Relaxed structures: Cmce P(010) on Fm-3m RbI(110)

8 cells of P(010) on 3 of RbI(110), with [001] along [1-1-2]; the film is strained by −0.1% and −3.6% in the plane and +1.0% along its normal. The learned potential PET-MAD placed the film on the substrate, for up to three pairs of terminations. DFT then relaxed up to 6 Å on each side of the interface, with the rest of the substrate held and the rest of the film rigid, and the same atoms of each slab alone.

The interface (I21P160Rb21), relaxed in r2SCAN+rVV10:
202
Lattice="5.1726 7.3152 0 -10.3452 7.3152 0 0 0 56" pbc="T T F"
I -5.172 3.662 6.817
I 0.001 3.662 6.817
I -5.172 10.977 6.817
Rb 0.002 0 6.892
Rb -5.171 7.315 6.892
Rb 0.002 7.315 6.892
Rb -2.583 3.661 9.342
Rb 2.589 3.661 9.342
I -7.76 7.319 9.332
I -2.588 7.319 9.332
I 2.585 7.319 9.332
Rb -2.583 10.976 9.342
Rb 0 0 11.963
I -5.173 3.658 11.963
I 0 3.658 11.963
Rb -5.173 7.315 11.963
Rb 0 7.315 11.963
I -5.173 10.973 11.963
Rb -2.586 3.658 14.55
Rb 2.586 3.658 14.55
I -7.759 7.315 14.55
I -2.586 7.315 14.55
I 2.586 7.315 14.55
Rb -2.586 10.973 14.55
Rb 0 0 17.136
I -5.173 3.658 17.136
I 0 3.658 17.136
Rb -5.173 7.315 17.136
Rb 0 7.315 17.136
I -5.173 10.973 17.136
Rb -2.6 3.632 19.714
Rb 2.596 3.676 19.714
I -7.777 7.326 19.736
I -2.573 7.298 19.732
Rb -2.587 10.97 19.71
I 2.585 7.312 19.816
I -0.002 3.653 22.193
Rb -5.174 7.312 22.161
I -0.018 10.947 22.201
I -5.158 10.991 22.2
Rb -10.285 7.332 22.331
Rb -0.068 7.289 22.322
P -1.115 3.46 25.601
P 1.041 3.804 25.607
P -3.72 5.295 25.619
P -1.568 5.588 25.58
P -6.285 7.152 25.626
P 1.476 7.162 25.62
P -4.133 7.426 25.625
P 3.624 7.415 25.616
P -8.848 8.991 25.582
P -1.078 9.008 25.581
P -6.696 9.285 25.613
P 1.077 9.299 25.624
P -3.697 10.762 25.614
P -1.549 11.13 25.611
P -6.324 12.593 25.624
P -4.169 12.883 25.583
P -1.122 6.228 27.704
P -6.737 6.51 27.748
P 1.032 6.507 27.742
P -3.68 8.071 27.744
P 4.07 8.072 27.735
P -9.294 8.35 27.706
P -1.525 8.365 27.706
P -3.718 13.527 27.706
P -1.527 2.893 27.755
P 1.454 4.37 27.76
P -4.137 4.7 27.767
P -6.279 9.879 27.76
P 1.49 9.891 27.768
P -4.127 10.199 27.765
P -1.117 11.697 27.759
P -6.735 12.004 27.772
P 0.251 2.664 31.004
P -2.335 4.493 31.004
P -0.184 4.793 30.994
P -4.921 6.322 31.004
P 2.838 6.322 31.004
P -2.77 6.622 30.994
P -7.508 8.15 31.004
P 0.251 8.15 31.004
P -5.356 8.451 30.994
P 2.403 8.451 30.994
P -2.335 9.979 31.004
P -7.943 10.279 30.994
P -0.184 10.279 30.994
P -4.921 11.808 31.004
P -2.77 12.108 30.994
P -5.356 13.937 30.994
P -2.333 1.751 33.122
P -0.182 2.052 33.133
P -4.92 3.58 33.122
P -2.769 3.881 33.133
P -7.506 5.408 33.122
P 0.253 5.408 33.122
P -5.355 5.709 33.133
P 2.404 5.709 33.133
P -10.092 7.237 33.122
P -2.333 7.237 33.122
P -7.941 7.538 33.133
P -0.182 7.538 33.133
P -4.92 9.066 33.122
P -2.769 9.367 33.133
P -7.506 10.895 33.122
P -5.355 11.196 33.133
P -1.042 3.579 36.386
P 1.109 3.879 36.376
P -3.628 5.407 36.386
P -1.477 5.707 36.376
P -6.214 7.236 36.386
P 1.545 7.236 36.386
P -4.063 7.536 36.376
P 3.696 7.536 36.376
P -8.801 9.065 36.386
P -1.042 9.065 36.386
P -6.649 9.365 36.376
P 1.109 9.365 36.376
P -3.628 10.894 36.386
P -1.477 11.194 36.376
P -6.214 12.723 36.386
P -4.063 13.023 36.376
P -1.04 0.836 38.504
P -3.627 2.665 38.504
P -1.476 2.966 38.515
P -6.213 4.494 38.504
P 1.546 4.494 38.504
P -4.062 4.795 38.515
P -8.799 6.323 38.504
P -1.04 6.323 38.504
P -6.648 6.624 38.515
P 1.111 6.624 38.515
P -3.627 8.152 38.504
P -9.234 8.453 38.515
P -1.476 8.452 38.515
P -6.213 9.98 38.504
P -4.062 10.281 38.515
P -6.648 12.11 38.515
P 0.251 2.664 41.767
P -2.335 4.493 41.767
P -0.184 4.793 41.758
P -4.921 6.322 41.767
P 2.838 6.322 41.767
P -2.77 6.622 41.758
P -7.508 8.15 41.767
P 0.251 8.15 41.767
P -5.356 8.451 41.758
P 2.403 8.451 41.758
P -2.335 9.979 41.767
P -7.943 10.279 41.758
P -0.184 10.279 41.758
P -4.921 11.808 41.767
P -2.77 12.108 41.758
P -5.356 13.937 41.758
P -2.333 1.751 43.886
P -0.182 2.052 43.897
P -4.92 3.58 43.886
P -2.769 3.881 43.897
P -7.506 5.408 43.886
P 0.253 5.408 43.886
P -5.355 5.709 43.897
P 2.404 5.709 43.897
P -10.092 7.237 43.886
P -2.333 7.237 43.886
P -7.941 7.538 43.897
P -0.182 7.538 43.897
P -4.92 9.066 43.886
P -2.769 9.367 43.897
P -7.506 10.895 43.886
P -5.355 11.196 43.897
P -1.028 3.608 47.114
P 1.122 3.905 47.11
P -3.615 5.437 47.114
P -1.464 5.734 47.11
P -6.201 7.265 47.114
P 1.558 7.265 47.114
P -4.051 7.562 47.11
P 3.708 7.562 47.11
P -8.787 9.094 47.114
P -1.028 9.094 47.114
P -6.637 9.391 47.11
P 1.122 9.391 47.11
P -3.615 10.923 47.114
P -1.464 11.22 47.11
P -6.201 12.752 47.114
P -4.051 13.049 47.11
P -1.027 0.867 49.216
P -3.613 2.696 49.216
P -1.465 2.987 49.224
P -6.199 4.524 49.216
P 1.559 4.524 49.216
P -4.052 4.816 49.224
P -8.786 6.353 49.216
P -1.027 6.353 49.216
P -6.638 6.645 49.224
P 1.121 6.645 49.224
P -3.613 8.182 49.216
P -9.224 8.473 49.224
P -1.465 8.473 49.224
P -6.199 10.011 49.216
P -4.052 10.302 49.224
P -6.638 12.131 49.224

The strained slab of Cmce P(010) alone (P160), relaxed in r2SCAN+rVV10:
160
Lattice="5.1726 7.3152 0 -10.3452 7.3152 0 0 0 38.4" pbc="T T F"
P -1.135 3.456 7.394
P 1.015 3.754 7.398
P -3.721 5.284 7.395
P -1.571 5.582 7.398
P -6.306 7.114 7.395
P 1.452 7.113 7.394
P -4.157 7.41 7.399
P 3.602 7.41 7.398
P -8.892 8.944 7.394
P -1.137 8.942 7.394
P -6.743 9.24 7.398
P 1.013 9.238 7.399
P -3.723 10.77 7.394
P -1.574 11.068 7.399
P -6.308 12.6 7.394
P -4.159 12.896 7.399
P -1.57 2.84 9.527
P 1.449 4.368 9.531
P -4.157 4.668 9.528
P -1.139 6.196 9.53
P -6.744 6.497 9.527
P 1.015 6.498 9.526
P -3.725 8.025 9.531
P 4.034 8.024 9.531
P -9.33 8.327 9.526
P -1.572 8.327 9.527
P -6.309 9.854 9.531
P 1.449 9.853 9.53
P -4.157 10.156 9.527
P -1.137 11.681 9.531
P -6.743 11.985 9.526
P -3.724 13.511 9.531
P 0.086 2.432 12.766
P -2.501 4.261 12.766
P -0.349 4.561 12.756
P -5.087 6.089 12.766
P 2.672 6.089 12.766
P -2.936 6.389 12.756
P -7.673 7.918 12.766
P 0.086 7.918 12.766
P -5.522 8.218 12.756
P 2.237 8.218 12.756
P -2.501 9.747 12.766
P -8.108 10.047 12.756
P -0.349 10.047 12.756
P -5.087 11.576 12.766
P -2.936 11.876 12.756
P -5.522 13.705 12.756
P -0.348 1.819 14.896
P -2.934 3.648 14.896
P 0.087 5.176 14.884
P -5.521 5.477 14.896
P 2.238 5.477 14.896
P -2.499 7.005 14.884
P -8.107 7.306 14.896
P -0.348 7.306 14.896
P -5.085 8.834 14.884
P 2.674 8.834 14.884
P -2.935 9.134 14.896
P -7.672 10.662 14.884
P 0.087 10.662 14.884
P -5.521 10.963 14.896
P -2.499 12.491 14.884
P -5.085 14.32 14.884
P -1.207 3.346 18.148
P 0.944 3.646 18.138
P -3.794 5.175 18.148
P -1.642 5.475 18.138
P -6.38 7.004 18.148
P 1.379 7.004 18.148
P -4.229 7.304 18.138
P 3.53 7.304 18.138
P -8.966 8.832 18.148
P -1.207 8.832 18.148
P -6.815 9.133 18.138
P 0.944 9.133 18.138
P -3.794 10.661 18.148
P -1.643 10.961 18.138
P -6.38 12.49 18.148
P -4.229 12.79 18.138
P -1.641 2.734 20.277
P 1.38 4.262 20.266
P -4.228 4.562 20.277
P -1.206 6.09 20.266
P -6.814 6.391 20.277
P 0.945 6.391 20.277
P -3.792 7.919 20.266
P 3.967 7.919 20.266
P -9.4 8.22 20.277
P -1.641 8.22 20.277
P -6.379 9.748 20.266
P 1.38 9.748 20.266
P -4.228 10.049 20.277
P -1.206 11.577 20.266
P -6.814 11.878 20.277
P -3.792 13.406 20.266
P 0.086 2.432 23.53
P -2.501 4.261 23.53
P -0.349 4.561 23.52
P -5.087 6.089 23.53
P 2.672 6.089 23.53
P -2.936 6.389 23.52
P -7.673 7.918 23.53
P 0.086 7.918 23.53
P -5.522 8.218 23.52
P 2.237 8.218 23.52
P -2.501 9.747 23.53
P -8.108 10.047 23.52
P -0.349 10.047 23.52
P -5.087 11.576 23.53
P -2.936 11.876 23.52
P -5.522 13.705 23.52
P 0.087 5.176 25.648
P -2.499 7.005 25.648
P -5.085 8.834 25.648
P 2.674 8.834 25.648
P -7.672 10.662 25.648
P 0.087 10.662 25.648
P -2.499 12.491 25.648
P -5.085 14.32 25.648
P -0.348 1.819 25.659
P -2.934 3.648 25.659
P -5.521 5.477 25.659
P 2.238 5.477 25.659
P -8.107 7.306 25.659
P -0.348 7.306 25.659
P -2.935 9.134 25.659
P -5.521 10.963 25.659
P -1.194 3.375 28.876
P 0.956 3.672 28.873
P -3.78 5.204 28.876
P -1.63 5.501 28.873
P -6.367 7.033 28.876
P 1.392 7.033 28.876
P -4.216 7.33 28.873
P 3.542 7.33 28.873
P -8.953 8.862 28.876
P -1.194 8.862 28.876
P -6.803 9.159 28.873
P 0.956 9.159 28.873
P -3.78 10.691 28.876
P -1.63 10.988 28.873
P -6.367 12.519 28.876
P -4.216 12.816 28.873
P -1.631 2.755 30.986
P 1.394 4.292 30.979
P -4.217 4.583 30.986
P -1.193 6.121 30.979
P -6.804 6.412 30.986
P 0.955 6.412 30.986
P -3.779 7.949 30.979
P 3.98 7.949 30.979
P -9.39 8.241 30.986
P -1.631 8.241 30.986
P -6.365 9.778 30.979
P 1.394 9.778 30.979
P -4.217 10.07 30.986
P -1.193 11.607 30.979
P -6.804 11.899 30.986
P -3.779 13.436 30.979
